Relaxed crystal structures

Tc2P3 (C2/m), relaxed in r2SCAN:
{"group": "C2/m", "cell": {"a": 12.337, "b": 3.109, "c": 9.012, "beta": 123.94}, "sites": [["Tc", "4i", 0.1336, 0, 0.3547], ["Tc", "4i", 0.2498, 0, 0.1366], ["P", "4i", 0.0897, 0, 0.8227], ["P", "4i", 0.3895, 0, 0.4604], ["P", "4i", 0.4019, 0, 0.8705]]}

LaOs2P2 (I4/mmm), relaxed in r2SCAN:
{"group": "I4/mmm", "cell": {"a": 4.061, "c": 10.935}, "sites": [["La", "2a", 0, 0, 0], ["Os", "4d", 0, 0.5, 0.25], ["P", "4e", 0, 0, 0.3547]]}

ThReOsP2 (I-4m2), relaxed in r2SCAN:
{"group": "I-4m2", "cell": {"a": 4.168, "c": 9.826}, "sites": [["Th", "2a", 0, 0, 0], ["Re", "2c", 0, 0.5, 0.25], ["Os", "2d", 0, 0.5, 0.75], ["P", "4e", 0, 0, 0.3637]]}

CaThOs4P4 (P4/mmm), relaxed in r2SCAN:
{"group": "P4/mmm", "cell": {"a": 4.078, "c": 9.992}, "sites": [["Th", "1a", 0, 0, 0], ["Ca", "1d", 0.5, 0.5, 0.5], ["Os", "4i", 0, 0.5, 0.2571], ["P", "2g", 0, 0, 0.3769], ["P", "2h", 0.5, 0.5, 0.1456]]}

ThReOsP2 (P4/nmm), relaxed in r2SCAN:
{"group": "P4/nmm", "origin": 2, "cell": {"a": 4.234, "c": 9.444}, "sites": [["Th", "2c", 0.25, 0.25, 0.2602], ["Re", "2a", 0.75, 0.25, 0], ["Os", "2c", 0.25, 0.25, 0.6171], ["P", "2b", 0.75, 0.25, 0.5], ["P", "2c", 0.25, 0.25, 0.8739]]}

BaThOs4P4 (P4/mmm), relaxed in r2SCAN:
{"group": "P4/mmm", "cell": {"a": 4.075, "c": 11.282}, "sites": [["Th", "1a", 0, 0, 0], ["Ba", "1d", 0.5, 0.5, 0.5], ["Os", "4i", 0, 0.5, 0.226], ["P", "2g", 0, 0, 0.3332], ["P", "2h", 0.5, 0.5, 0.1298]]}

LaOs2P2 (I4/mmm), relaxed in PBE:
{"group": "I4/mmm", "cell": {"a": 4.08, "c": 10.879}, "sites": [["La", "2a", 0, 0, 0], ["Os", "4d", 0, 0.5, 0.25], ["P", "4e", 0, 0, 0.3569]]}

TaRe2P2 (P63/mmc), relaxed in PBE:
{"group": "P6_3/mmc", "cell": {"a": 3.141, "c": 17.349}, "sites": [["Ta", "2c", "1/3", "2/3", 0.25], ["Re", "4f", "1/3", "2/3", 0.0596], ["P", "4f", "1/3", "2/3", 0.6493]]}

TaRe2P2 (Pmm2), relaxed in PBE:
{"group": "Pmm2", "cell": {"a": 3.399, "b": 3.114, "c": 7.123}, "sites": [["Re", "1a", 0, 0, 0], ["P", "1d", 0.5, 0.5, 0.1152], ["Ta", "1b", 0, 0.5, 0.3711], ["P", "1c", 0.5, 0, 0.5171], ["Re", "1d", 0.5, 0.5, 0.769]]}

AcOs2P2 (I4/mmm), relaxed in PBE:
{"group": "I4/mmm", "cell": {"a": 4.095, "c": 11.408}, "sites": [["Ac", "2a", 0, 0, 0], ["Os", "4d", 0, 0.5, 0.25], ["P", "4e", 0, 0, 0.3515]]}

LaOs2P2 (P4/nmm), relaxed in r2SCAN:
{"group": "P4/nmm", "origin": 2, "cell": {"a": 4.218, "c": 9.513}, "sites": [["La", "2c", 0.25, 0.25, 0.2601], ["Os", "2a", 0.75, 0.25, 0], ["Os", "2c", 0.25, 0.25, 0.6186], ["P", "2b", 0.75, 0.25, 0.5], ["P", "2c", 0.25, 0.25, 0.8748]]}

TaMoOsP2 (P63mc), relaxed in PBE:
{"group": "P6_3mc", "cell": {"a": 3.173, "c": 17.243}, "sites": [["Mo", "2b", "1/3", "2/3", 0.25], ["Ta", "2b", "1/3", "2/3", 0.0553], ["Os", "2b", "1/3", "2/3", 0.4309], ["P", "2b", "1/3", "2/3", 0.6562], ["P", "2b", "1/3", "2/3", 0.8448]]}

LaYOs4P4 (P4/mmm), relaxed in r2SCAN:
{"group": "P4/mmm", "cell": {"a": 4.067, "c": 10.238}, "sites": [["La", "1a", 0, 0, 0], ["Y", "1d", 0.5, 0.5, 0.5], ["Os", "4i", 0, 0.5, 0.2696], ["P", "2g", 0, 0, 0.3803], ["P", "2h", 0.5, 0.5, 0.1543]]}

LaLuOs4P4 (P4/mmm), relaxed in r2SCAN:
{"group": "P4/mmm", "cell": {"a": 4.063, "c": 10.129}, "sites": [["La", "1a", 0, 0, 0], ["Lu", "1d", 0.5, 0.5, 0.5], ["Os", "4i", 0, 0.5, 0.2736], ["P", "2g", 0, 0, 0.3844], ["P", "2h", 0.5, 0.5, 0.1556]]}

LaYOs4P4 (Cmmm), relaxed in r2SCAN:
{"group": "Cmmm", "cell": {"a": 5.753, "b": 10.269, "c": 5.754}, "sites": [["La", "2a", 0, 0, 0], ["Y", "2c", 0.5, 0, 0.5], ["Os", "8m", 0.25, 0.25, 0.2532], ["P", "4i", 0, 0.3604, 0], ["P", "4j", 0, 0.1359, 0.5]]}

YAcOs4P4 (P4/mmm), relaxed in r2SCAN:
{"group": "P4/mmm", "cell": {"a": 4.077, "c": 10.472}, "sites": [["Ac", "1a", 0, 0, 0], ["Y", "1d", 0.5, 0.5, 0.5], ["Os", "4i", 0, 0.5, 0.2756], ["P", "2g", 0, 0, 0.383], ["P", "2h", 0.5, 0.5, 0.1624]]}
